Relaxed structures from a DFT study of the reaction N-H* + N-SiH2I* → (N)2SiH2* + HI (later ligand exchange; following N-H* + SiH2I2 → N-SiH2I* + HI; the grafted Si is bonded to one NH of the surface) on β-Si3N4(0001) with 6.0 NH2 and 6.0 NH per nm²

They can include metastable forms and reference structures, such as a clean host or a free molecule. Learned potentials proposed many of the starting structures, and made any amorphous part.

A slab (H45N69Si46), relaxed in r2SCAN+rVV10 with the first 60 atoms held:
160
Lattice="13.1581 0 0 -6.5791 11.3953 0 0 0 25" pbc="T T F"
H 10.907 0.976 6
H 6.859 1.361 6
H 1.971 1.461 6
H 4.328 4.775 6
H 0.28 5.159 6
H 8.55 5.26 6
H -2.251 8.573 6
H 6.859 8.958 6
H 1.971 9.058 6
H 4.546 1.866 6.36
H -0.657 2.727 6.36
H 9.268 3.005 6.359
H -2.033 5.664 6.36
H 5.922 6.525 6.36
H 2.69 6.803 6.359
H 4.546 9.463 6.36
H -0.657 10.323 6.36
H -3.89 10.602 6.359
N 8.772 0 7.197
Si 10.487 0.212 7.197
Si 7.731 1.378 7.197
Si 1.52 2.207 7.197
N -0.203 2.392 7.197
N 4.609 2.426 7.197
N 8.752 2.779 7.197
N 2.193 3.798 7.197
Si 3.908 4.011 7.197
Si 1.152 5.177 7.197
Si 8.099 6.006 7.197
N -1.97 6.225 7.197
N 6.376 6.19 7.197
N 2.173 6.577 7.197
N -4.386 7.597 7.197
Si -2.672 7.809 7.197
Si 7.731 8.975 7.197
Si 1.52 9.804 7.197
N -0.203 9.989 7.197
N 4.609 10.023 7.197
N -4.406 10.375 7.197
N 4.386 0 8.649
N 10.985 1.02 8.649
N 1.97 1.372 8.649
N 6.782 1.406 8.649
Si 5.059 1.591 8.649
Si -1.152 2.42 8.649
Si 9.251 3.586 8.649
N -2.193 3.798 8.649
N 4.406 4.818 8.649
N 0.203 5.205 8.649
N 8.549 5.171 8.649
Si -1.52 5.39 8.649
Si 5.427 6.218 8.649
Si 2.672 7.384 8.649
N 4.386 7.597 8.649
N -2.173 8.617 8.649
N 1.97 8.969 8.649
N 6.782 9.003 8.649
Si 5.059 9.188 8.649
Si -1.152 10.017 8.649
Si -3.908 11.183 8.649
N 8.777 0.003 10.115
Si 10.497 0.195 10.099
Si 7.743 1.391 10.097
Si 1.509 2.207 10.101
N -0.215 2.392 10.092
N 4.618 2.411 10.095
N 8.763 2.794 10.095
N 2.196 3.797 10.13
Si 3.916 3.997 10.102
Si 1.159 5.184 10.099
Si 8.085 6.01 10.102
N -1.967 6.211 10.095
N 6.36 6.194 10.096
N 2.18 6.584 10.088
N 8.767 7.604 10.139
Si -2.667 7.8 10.105
Si 7.729 8.994 10.113
Si 1.508 9.809 10.09
N -0.217 9.989 10.094
N 4.617 10.002 10.116
N -4.397 10.389 10.095
N 6.802 1.422 11.549
Si 2.657 7.397 11.544
N 1.955 8.974 11.527
Si -3.889 11.202 11.546
N 11.016 0.985 11.552
N 1.964 1.374 11.552
Si 5.087 1.584 11.553
Si -1.155 2.406 11.555
Si 9.245 3.605 11.557
N 10.966 3.792 11.647
N 4.416 4.795 11.558
N 0.214 5.209 11.551
N 8.53 5.179 11.557
Si -1.505 5.38 11.554
Si 5.413 6.204 11.556
N 4.379 7.591 11.647
N -2.159 8.595 11.56
N 6.788 9.039 11.585
Si 5.06 9.183 11.598
Si -1.145 9.994 11.566
N -2.171 11.39 11.648
N -0.146 2.418 12.933
N 4.576 2.446 12.936
N 8.748 2.74 12.942
N -2.015 6.244 12.938
N 6.423 6.229 12.936
N 2.175 6.505 12.921
N -4.369 10.33 12.927
Si 10.489 0.226 13.011
Si 7.732 1.368 13.009
Si 1.548 2.201 13.018
Si 3.905 4.013 13.02
Si 1.145 5.148 13.012
Si 8.117 6.012 13.021
Si -2.673 7.818 13.024
Si 7.757 8.979 13.026
Si 1.562 9.815 12.998
N -0.137 9.982 12.958
N 4.513 9.99 13.034
N 8.787 0.015 13.115
N 2.2 3.79 13.18
N -4.381 7.597 13.18
H 4.178 1.813 13.627
H 9.508 2.684 13.621
H -0.48 3.103 13.612
H -2.427 5.611 13.623
H 2.933 6.455 13.601
H 6.042 6.848 13.648
H -3.614 10.286 13.61
H -0.468 10.67 13.636
N 10.918 1.152 14.404
N 6.745 1.257 14.42
N 2.108 1.372 14.426
N 4.346 4.898 14.433
N 0.146 5.078 14.421
N 8.671 5.183 14.431
N -2.24 8.716 14.434
N 2.217 9.022 14.374
Si 3.952 9.092 14.436
H 11.895 1.376 14.523
H 1.85 8.087 14.509
N 6.839 9.011 14.489
H 1.823 0.413 14.558
H 6.091 2 14.613
H 8.369 4.229 14.566
H 5.326 5.082 14.592
H -0.517 5.828 14.557
H 4.425 7.7 14.562
H -1.263 8.92 14.586
H 6.421 9.893 14.752
H 10.514 0.812 15.266
H 7.225 0.947 15.253
H 2.042 1.902 15.283
H 3.883 4.603 15.281
H 0.644 4.869 15.274
H 8.628 5.716 15.287
H -2.692 8.411 15.284
H 7.312 8.606 15.284
H 4.375 9.849 15.646

A slab (H45N69Si46), relaxed in r2SCAN+rVV10 with the first 60 atoms held:
160
Lattice="13.1581 0 0 -6.5791 11.3953 0 0 0 25" pbc="T T F"
H 10.907 0.976 6
H 6.859 1.361 6
H 1.971 1.461 6
H 4.328 4.775 6
H 0.28 5.159 6
H 8.55 5.26 6
H -2.251 8.573 6
H 6.859 8.958 6
H 1.971 9.058 6
H 4.546 1.866 6.36
H -0.657 2.727 6.36
H 9.268 3.005 6.359
H -2.033 5.664 6.36
H 5.922 6.525 6.36
H 2.69 6.803 6.359
H 4.546 9.463 6.36
H -0.657 10.323 6.36
H -3.89 10.602 6.359
N 8.772 0 7.197
Si 10.487 0.212 7.197
Si 7.731 1.378 7.197
Si 1.52 2.207 7.197
N -0.203 2.392 7.197
N 4.609 2.426 7.197
N 8.752 2.779 7.197
N 2.193 3.798 7.197
Si 3.908 4.011 7.197
Si 1.152 5.177 7.197
Si 8.099 6.006 7.197
N -1.97 6.225 7.197
N 6.376 6.19 7.197
N 2.173 6.577 7.197
N -4.386 7.597 7.197
Si -2.672 7.809 7.197
Si 7.731 8.975 7.197
Si 1.52 9.804 7.197
N -0.203 9.989 7.197
N 4.609 10.023 7.197
N -4.406 10.375 7.197
N 4.386 0 8.649
N 10.985 1.02 8.649
N 1.97 1.372 8.649
N 6.782 1.406 8.649
Si 5.059 1.591 8.649
Si -1.152 2.42 8.649
Si 9.251 3.586 8.649
N -2.193 3.798 8.649
N 4.406 4.818 8.649
N 0.203 5.205 8.649
N 8.549 5.171 8.649
Si -1.52 5.39 8.649
Si 5.427 6.218 8.649
Si 2.672 7.384 8.649
N 4.386 7.597 8.649
N -2.173 8.617 8.649
N 1.97 8.969 8.649
N 6.782 9.003 8.649
Si 5.059 9.188 8.649
Si -1.152 10.017 8.649
Si -3.908 11.183 8.649
N 8.777 0.003 10.115
Si 10.497 0.195 10.099
Si 7.743 1.391 10.097
Si 1.509 2.207 10.101
N -0.215 2.392 10.092
N 4.618 2.411 10.095
N 8.763 2.794 10.095
N 2.195 3.797 10.129
Si 3.916 3.996 10.102
Si 1.159 5.184 10.099
Si 8.085 6.01 10.102
N -1.967 6.211 10.095
N 6.36 6.194 10.096
N 2.18 6.584 10.088
N -4.392 7.604 10.138
Si -2.667 7.8 10.105
Si 7.728 8.994 10.113
Si 1.508 9.809 10.09
N -0.217 9.989 10.095
N 4.618 10.002 10.116
N -4.397 10.389 10.095
N 6.802 1.421 11.548
Si 2.657 7.398 11.545
N 1.956 8.974 11.528
Si -3.89 11.202 11.547
N 11.015 0.986 11.552
N 1.965 1.375 11.552
Si 5.087 1.584 11.553
Si -1.156 2.406 11.554
Si 9.245 3.605 11.557
N 10.966 3.792 11.647
N 4.416 4.795 11.557
N 0.214 5.209 11.551
N 8.531 5.179 11.556
Si -1.505 5.381 11.554
Si 5.413 6.204 11.556
N 4.379 7.591 11.647
N -2.16 8.595 11.56
N 6.788 9.038 11.585
Si 5.06 9.184 11.598
Si -1.145 9.994 11.566
N -2.171 11.389 11.649
N -0.147 2.417 12.933
N 4.577 2.446 12.936
N 8.746 2.742 12.942
N -2.014 6.244 12.938
N 6.423 6.227 12.936
N 2.175 6.505 12.921
N -4.372 10.331 12.928
Si 10.489 0.227 13.011
Si 7.731 1.369 13.009
Si 1.548 2.201 13.018
Si 3.905 4.013 13.019
Si 1.145 5.147 13.012
Si 8.117 6.011 13.02
Si -2.673 7.818 13.024
Si 7.757 8.978 13.026
Si 1.563 9.815 12.998
N -0.137 9.98 12.959
N 4.514 9.991 13.033
N 8.787 0.016 13.114
N 2.2 3.79 13.18
N -4.381 7.597 13.179
H 4.18 1.813 13.628
H 9.504 2.688 13.622
H -0.482 3.099 13.614
H -2.424 5.611 13.623
H 2.932 6.455 13.601
H -3.617 10.289 13.612
H -0.469 10.666 13.637
H 6.039 6.839 13.651
N 10.916 1.152 14.404
N 6.746 1.257 14.421
N 2.107 1.372 14.427
N 4.345 4.896 14.435
N 0.146 5.077 14.421
N 8.671 5.185 14.432
N -2.241 8.715 14.435
N 2.219 9.024 14.375
Si 3.956 9.093 14.436
H 11.894 1.373 14.529
H 1.854 8.088 14.509
N 6.839 9.011 14.49
H 1.817 0.415 14.563
H 6.094 2.001 14.618
H 8.366 4.234 14.577
H 5.324 5.075 14.601
H -0.514 5.829 14.56
H 4.426 7.701 14.564
H -1.264 8.915 14.593
H 6.428 9.894 14.76
H 10.507 0.813 15.264
H 7.226 0.942 15.252
H 2.044 1.906 15.283
H 3.875 4.603 15.28
H 0.644 4.865 15.274
H 8.643 5.723 15.286
H -2.7 8.415 15.284
H 7.302 8.59 15.283
H 4.381 9.851 15.645
